Relaxed point defects in Sr4Bi2Te (I-42d)

Each is one defect in a periodic cell, named by the atoms that it adds and removes. Nearby atoms may have rearranged, and its site needn't be the most stable one. Unless it was free, the lattice is the bulk crystal's, which may come from another functional.

One Te vacancy (Bi24Sr48Te11), relaxed in r2SCAN+rVV10:
83
Lattice="10.057 0 0 0 -10.057 0 0 0 -30.1372" pbc="T T T"
Sr 6.852 -9.342 -29.584
Sr 3.205 -0.715 -29.584
Bi 3.701 -7.548 -28.881
Bi 6.356 -2.509 -28.881
Sr 6.817 -5.772 -28.198
Sr 3.24 -4.285 -28.198
Te 0 -5.028 -27.611
Sr 0.746 -8.262 -27.007
Sr 9.311 -1.795 -27.007
Bi 7.549 -8.748 -26.376
Bi 2.508 -1.309 -26.376
Sr 4.302 -8.272 -25.682
Sr 5.755 -1.785 -25.682
Te 5.028 -5.028 -25.121
Sr 8.269 -5.763 -24.536
Sr 1.788 -4.294 -24.536
Bi 1.32 -7.54 -23.835
Bi 8.737 -2.517 -23.835
Sr 8.271 -9.319 -23.169
Sr 1.786 -0.738 -23.169
Te 5.028 0 -22.604
Sr 4.293 -6.815 -22.024
Sr 5.764 -3.242 -22.024
Bi 7.542 -6.344 -21.342
Bi 2.515 -3.713 -21.342
Sr 0.735 -6.812 -20.65
Sr 9.322 -3.245 -20.65
Te 0 0 -20.085
Sr 6.814 -9.321 -19.515
Sr 3.243 -0.735 -19.515
Bi 3.714 -7.543 -18.831
Bi 6.343 -2.514 -18.831
Sr 6.812 -5.765 -18.149
Sr 3.245 -4.292 -18.149
Te 0 -5.028 -17.577
Sr 0.736 -8.273 -17.005
Sr 9.321 -1.784 -17.005
Bi 7.543 -8.741 -16.323
Bi 2.514 -1.316 -16.323
Sr 4.293 -8.272 -15.639
Sr 5.764 -1.785 -15.639
Te 5.028 -5.028 -15.069
Sr 8.272 -5.764 -14.498
Sr 1.785 -4.293 -14.498
Bi 1.316 -7.543 -13.814
Bi 8.741 -2.514 -13.814
Sr 8.273 -9.321 -13.132
Sr 1.784 -0.736 -13.132
Te 5.028 0 -12.56
Sr 4.292 -6.812 -11.988
Sr 5.765 -3.245 -11.988
Bi 7.543 -6.343 -11.306
Bi 2.514 -3.714 -11.306
Sr 0.735 -6.814 -10.622
Sr 9.321 -3.243 -10.622
Te 0 0 -10.052
Sr 6.812 -9.322 -9.487
Sr 3.245 -0.735 -9.487
Bi 3.713 -7.542 -8.795
Bi 6.344 -2.515 -8.795
Sr 6.815 -5.764 -8.113
Sr 3.242 -4.293 -8.113
Te 0 -5.028 -7.534
Sr 0.738 -8.271 -6.968
Sr 9.319 -1.786 -6.968
Bi 7.54 -8.737 -6.302
Bi 2.517 -1.32 -6.302
Sr 4.294 -8.269 -5.601
Sr 5.763 -1.788 -5.601
Te 5.028 -5.028 -5.016
Sr 8.272 -5.755 -4.455
Sr 1.785 -4.302 -4.455
Bi 1.309 -7.549 -3.762
Bi 8.748 -2.508 -3.762
Sr 8.262 -9.311 -3.13
Sr 1.795 -0.746 -3.13
Te 5.028 0 -2.526
Sr 4.285 -6.817 -1.939
Sr 5.772 -3.24 -1.939
Bi 7.548 -6.356 -1.256
Bi 2.509 -3.701 -1.256
Sr 0.715 -6.852 -0.553
Sr 9.342 -3.205 -0.553
